Relaxed crystal structures

BaLuPd2P2 (P63/mmc), relaxed in r2SCAN:
{"group": "P6_3/mmc", "cell": {"a": 4.168, "c": 16.842}, "sites": [["Ba", "2a", 0, 0, 0], ["Lu", "2b", 0, 0, 0.25], ["Pd", "4f", "1/3", "2/3", 0.1485], ["P", "4f", "1/3", "2/3", 0.638]]}

BaCu6P2 (P4/mmm), relaxed in r2SCAN:
{"group": "P4/mmm", "cell": {"a": 4.067, "c": 8.724}, "sites": [["Ba", "1a", 0, 0, 0], ["Cu", "4i", 0, 0.5, 0.332], ["Cu", "1b", 0, 0, 0.5], ["Cu", "1d", 0.5, 0.5, 0.5], ["P", "2h", 0.5, 0.5, 0.212]]}

BaIn4P (Cmcm), relaxed in r2SCAN:
{"group": "Cmcm", "cell": {"a": 4.46, "b": 34.589, "c": 4.646}, "sites": [["Ba", "4c", 0, 0.2051, 0.25], ["P", "4c", 0, 0.2999, 0.25], ["In", "4c", 0, 0.372, 0.25], ["In", "4c", 0, 0.0997, 0.25], ["In", "4c", 0, 0.5317, 0.25], ["In", "4c", 0, 0.9587, 0.25]]}

BaPd3P (P4/nmm), relaxed in r2SCAN:
{"group": "P4/nmm", "origin": 1, "cell": {"a": 6.108, "c": 5.281}, "sites": [["Ba", "2a", 0, 0, 0], ["Pd", "4e", 0.25, 0.25, 0.5], ["Pd", "2c", 0, 0.5, 0.1491], ["P", "2c", 0, 0.5, 0.7009]]}

BaNi2P2 (I4/mmm), relaxed in r2SCAN:
{"group": "I4/mmm", "cell": {"a": 3.914, "c": 11.992}, "sites": [["Ba", "2a", 0, 0, 0], ["Ni", "4d", 0, 0.5, 0.25], ["P", "4e", 0, 0, 0.3393]]}

BaPd2P2 (I4/mmm), relaxed in PBEsol:
{"group": "I4/mmm", "cell": {"a": 4.166, "c": 11.589}, "sites": [["Ba", "2a", 0, 0, 0], ["Pd", "4d", 0, 0.5, 0.25], ["P", "4e", 0, 0, 0.3532]]}

BaNiCuP2 (I-4m2), relaxed in PBEsol:
{"group": "I-4m2", "cell": {"a": 3.934, "c": 11.635}, "sites": [["Ba", "2a", 0, 0, 0], ["Ni", "2c", 0, 0.5, 0.25], ["Cu", "2d", 0, 0.5, 0.75], ["P", "4e", 0, 0, 0.3481]]}

BaNi2P2 (I4/mmm), relaxed in PBEsol:
{"group": "I4/mmm", "cell": {"a": 3.862, "c": 11.837}, "sites": [["Ba", "2a", 0, 0, 0], ["Ni", "4d", 0, 0.5, 0.25], ["P", "4e", 0, 0, 0.343]]}

BaPd2P2 (I4/mmm), relaxed in r2SCAN:
{"group": "I4/mmm", "cell": {"a": 4.226, "c": 11.809}, "sites": [["Ba", "2a", 0, 0, 0], ["Pd", "4d", 0, 0.5, 0.25], ["P", "4e", 0, 0, 0.3485]]}

BaSrNi4P4 (P4/mmm), relaxed in r2SCAN:
{"group": "P4/mmm", "cell": {"a": 3.89, "c": 11.596}, "sites": [["Ba", "1a", 0, 0, 0], ["Sr", "1d", 0.5, 0.5, 0.5], ["Ni", "4i", 0, 0.5, 0.2609], ["P", "2h", 0.5, 0.5, 0.1663], ["P", "2g", 0, 0, 0.3549]]}
